Relaxed surfaces of ScS2Ag (P3m1)

Miller indices refer to the conventional cell with roughly a = 3.8 Å, c = 6.8 Å. A slab's termination, or an adsorbate's site, needn't be the most stable one. Unless it was free, the lattice is the bulk crystal's, which may come from another functional.

A (01-13) slab (14 Ag, 28 S and 14 Sc atoms), relaxed in r2SCAN with the first 20 atoms held:
56
Lattice="3.7798 0 0 0 23.8336 0 0 0 27.8806" pbc="T T F"
S 1.89 7.089 11.793
S 0 19.006 11.793
Sc 0 5.355 12.39
Sc 1.89 17.271 12.39
S 1.89 3.702 12.868
S 0 15.619 12.868
Ag 1.89 11.547 13.013
Ag 0 23.464 13.013
S 0 9.787 13.647
S 1.89 21.704 13.647
Sc 1.89 8.052 14.245
Sc 0 19.969 14.245
S 0 6.4 14.722
S 1.89 18.317 14.722
Ag 1.89 2.328 14.867
Ag 0 14.244 14.867
S 0 0.568 15.502
S 1.89 12.484 15.502
Sc 0 10.75 16.099
Sc 1.89 22.666 16.099
Ag 0 3.098 7.923
S 1.89 1.456 7.98
S 0 13.466 8.145
S 0 10.075 8.785
Sc 1.89 11.97 8.808
S 1.89 22.021 8.873
Sc 0 23.682 8.923
Ag 0 17.941 9.571
S 1.89 16.271 9.847
Ag 1.89 8.612 9.911
S 0 4.464 9.957
Sc 0 14.641 10.42
Sc 1.89 2.777 10.476
S 0 1.078 11.069
S 1.89 12.961 11.073
Ag 0 10.348 11.22
Ag 1.89 21.685 11.216
S 1.89 9.095 16.553
S 0 21.002 16.578
Ag 0 5.097 16.793
Ag 1.89 17.157 16.89
S 1.89 3.365 17.247
S 0 14.939 17.336
Ag 1.89 7.024 17.848
Sc 0 1.476 18.009
Sc 1.89 13.251 18.142
Ag 0 19.12 18.133
S 1.89 23.757 18.415
S 0 11.492 18.538
Ag 0 8.952 18.927
S 1.89 17.799 19.35
S 0 6.301 19.437
Sc 1.89 4.309 19.513
Sc 0 15.99 19.542
S 0 2.873 20.213
S 1.89 14.472 20.298

A (01-11) slab (15 Ag, 30 S and 15 Sc atoms), relaxed in r2SCAN with the first 24 atoms held:
60
Lattice="7.737 0 0 2.7698 10.9959 0 0 0 29.627" pbc="T T F"
S 1.548 1.559 12.282
S 2.471 5.224 12.282
S 3.394 8.89 12.282
Sc 3.631 2.983 12.684
Sc 4.554 6.649 12.684
Sc 5.477 10.314 12.684
S 4.918 0.71 13.022
S 5.841 4.375 13.022
S 6.765 8.041 13.022
Ag 7.167 2.092 13.341
Ag 8.091 5.758 13.341
Ag 9.014 9.423 13.341
S 3.394 3.043 15.227
S 4.318 6.708 15.227
S 5.241 10.373 15.227
Sc 4.554 0.802 15.629
Sc 5.477 4.467 15.629
Sc 6.401 8.132 15.629
S 6.765 2.194 15.967
S 7.688 5.859 15.967
S 8.611 9.524 15.967
Ag 1.277 3.576 16.286
Ag 2.2 7.242 16.286
Ag 3.123 10.907 16.286
S 8.551 3.697 9.027
S 7.604 0.005 9.085
S 9.479 7.379 9.077
Sc 1.779 1.505 9.84
Sc 2.707 5.152 9.834
Ag 8.221 9.614 9.753
Ag 5.952 1.537 9.929
Ag 7.282 6.812 9.876
Sc 3.674 8.827 9.859
S 5.841 10.235 10.05
S 3.965 2.896 10.072
S 4.893 6.552 10.062
Ag 7.209 4.035 10.989
S 4.312 0.86 18.193
S 5.243 4.532 18.177
S 6.182 8.184 18.192
Sc 6.4 2.285 18.623
Sc 7.348 5.94 18.638
Sc 8.258 9.621 18.61
S 7.738 0.01 18.844
S 0.933 3.642 18.834
S 1.895 7.331 18.844
Ag 2.342 1.354 19.572
Ag 3.485 5.214 19.72
Ag 4.325 8.37 19.756
S 7.196 5.988 21.128
S 6.265 2.319 21.192
S 8.097 9.648 21.172
Sc 7.513 0.043 21.293
Sc 8.433 3.784 21.28
Sc 9.342 7.345 21.298
Ag 3.931 2.969 21.548
Ag 5.73 10.172 21.556
S 1.771 1.505 22.043
S 2.674 5.158 22.067
S 3.56 8.857 22.062
